Relaxed structures from a DFT study of these cases:
- an inhibitor layer of pinacolborane (bound by HBpin + H* → BC6H12O2* + H2) on amorphous HfO2 with 6.7 OH per nm²
- a full inhibitor layer of pinacolborane (bound by HBpin + H* → BC6H12O2* + H2) on amorphous HfO2 with 6.7 OH per nm²

They can include metastable forms and reference structures, such as a clean host or a free molecule. Learned potentials proposed many of the starting structures, and made any amorphous part.

A slab (B3C18H47Hf28O69), relaxed in r2SCAN+rVV10 with the first 49 atoms held:
165
Lattice="11.0452 0 0 -0.3012 10.8186 0 0 0 32.5" pbc="T T F"
H 3.936 6.808 6
O 4.147 7.473 6.655
H 0.503 1.544 7.021
H 2.618 3.776 7.005
O 1.034 0.885 7.479
O 1.971 3.436 7.627
H 6.892 8.544 7.691
O 1.544 9.102 7.869
O 9.528 8.735 8.066
Hf 3.057 7.979 8.209
H 4.377 10.627 8.22
O 2.018 6.307 8.3
O 4.565 9.685 8.312
O 6.901 8.257 8.61
Hf -0.088 9.996 8.559
O 10.165 4.413 8.75
Hf 2.333 1.742 8.914
O 4.261 1.958 8.916
Hf 1.026 4.792 8.981
H 6.879 6.044 8.958
O 9.872 0.572 9.287
O 6.962 5.309 9.578
O 7.571 2.533 9.751
Hf 8.725 8.243 9.782
O 1.72 0.124 9.932
Hf 5.617 9.168 10.042
O 1.548 3.061 10.13
Hf 8.717 4.309 10.109
O 3.958 7.954 10.117
Hf 5.618 2.347 10.356
O 9.403 6.454 10.389
O 10.53 9.066 10.431
O 5.564 0.263 10.567
Hf 8.797 1.012 10.78
O 7.66 9.826 10.836
O 0.983 5.385 10.872
O 5.046 4.194 10.951
O 6.887 7.56 10.973
O 9.74 2.813 11.216
Hf 6.206 5.764 11.69
O 1.466 8.172 11.661
Hf 0.733 10.249 11.7
Hf -0.152 6.857 11.828
Hf 0.517 3.438 11.92
O 7.726 4.499 11.956
O 4.279 2.079 12.061
O 6.846 1.814 12.203
Hf 3.387 7.977 12.179
O 5.192 9.052 12.168
O 9.948 0.173 12.272
O 0.977 1.475 12.337
O 4.17 6.112 12.337
Hf 5.161 0.3 12.642
O 10.288 5.041 12.58
O 2.792 10.185 12.552
Hf 4.036 3.992 12.789
O 9.398 8.099 12.803
Hf 7.375 8.683 12.76
O 2.089 3.891 13.158
O 6.743 6.869 13.469
O 6.7 10.452 13.501
Hf 7.479 3.123 13.595
O 5.789 4.274 13.615
O 0.445 9.906 13.728
O 0.406 6.875 13.894
Hf 10.781 1.061 13.992
O -0.071 3.156 14.182
O 3.023 8.117 14.236
O 8.857 1.734 14.3
O 4.446 0.11 14.539
Hf 10.255 5.152 14.56
Hf 10.158 8.598 14.749
O 8.291 4.712 14.797
Hf 2.251 10.091 14.755
H 5.748 4.91 14.925
O 7.905 8.728 14.886
O 6.525 1.873 15.015
O 3.202 5.194 15.037
O 1.576 1.224 15.05
Hf 1.841 3.322 15.136
Hf 7.899 0.136 15.163
O 3.894 2.874 15.2
Hf 7.481 6.623 15.377
Hf 1.938 6.813 15.367
O 9.611 10.507 15.392
O 9.507 6.824 15.588
O 0.782 5.072 15.775
O 5.846 5.345 15.855
O 0.987 8.622 15.859
Hf 4.916 1.365 16.058
O 3.1 10.725 16.71
O 6.572 0.058 16.767
Hf 4.177 4.678 16.803
H 9.024 4.401 17.07
O 3.039 6.527 17.122
H 8.558 2.136 17.203
O 7.125 7.198 17.244
O 2.376 3.542 17.258
O 0.122 2.848 17.404
H 6.266 10.164 17.443
H 2.48 10.801 17.44
O 5.052 2.816 17.556
B 1.266 3.368 17.995
H 3.14 6.916 17.994
C 9.455 4.424 18.072
H 10.183 5.235 18.125
H 9.494 0.983 18.186
C 9.05 1.979 18.167
C 10.083 3.068 18.356
H 5.149 2.812 18.523
B 7.074 7.716 18.453
O 4.616 5.286 18.715
O 6.591 9.007 18.703
H 8.638 4.641 18.763
H 8.272 2.048 18.93
O 1.11 3.613 19.338
H 0.498 1.004 19.41
O 7.515 7.113 19.619
C 10.865 3.043 19.711
H 9.23 9.157 19.667
B 4.645 4.776 19.935
H 6.386 0.453 20.028
H 4.402 9.471 19.998
H 8.111 0.086 20.081
C 6.513 9.175 20.14
C 0.084 1.627 20.205
O 4.814 3.406 20.202
H 4.855 7.787 20.334
H 10.188 4.936 20.511
C 6.837 10.616 20.474
H 10.213 1.157 20.57
C 7.575 8.135 20.638
C 8.995 8.691 20.627
C 5.09 8.83 20.554
C 10.256 3.891 20.807
H 9.692 7.865 20.779
H 0.801 1.665 21.027
H 9.253 3.532 21.048
O 4.496 5.489 21.119
H 6.946 2.478 21.315
H 2.332 3.97 21.348
H 9.149 9.425 21.42
C 4.977 3.252 21.632
H 6.912 4.221 21.622
H 4.933 8.997 21.621
H 6.831 10.771 21.555
H 4.904 1.103 21.658
H 3.317 1.875 21.708
H 10.869 3.822 21.708
C 6.475 3.262 21.91
H 6.296 6.987 21.93
C 7.25 7.507 21.976
C 4.343 1.945 22.064
C 4.257 4.53 22.175
H 8.029 6.787 22.236
C 2.746 4.354 22.281
H 2.298 5.33 22.473
H 7.212 8.264 22.763
H 6.694 3.074 22.962
H 2.476 3.683 23.099
H 4.346 1.859 23.153
H 5.879 5.292 23.402
C 4.819 5.061 23.479
H 4.288 5.973 23.757
H 4.677 4.331 24.279
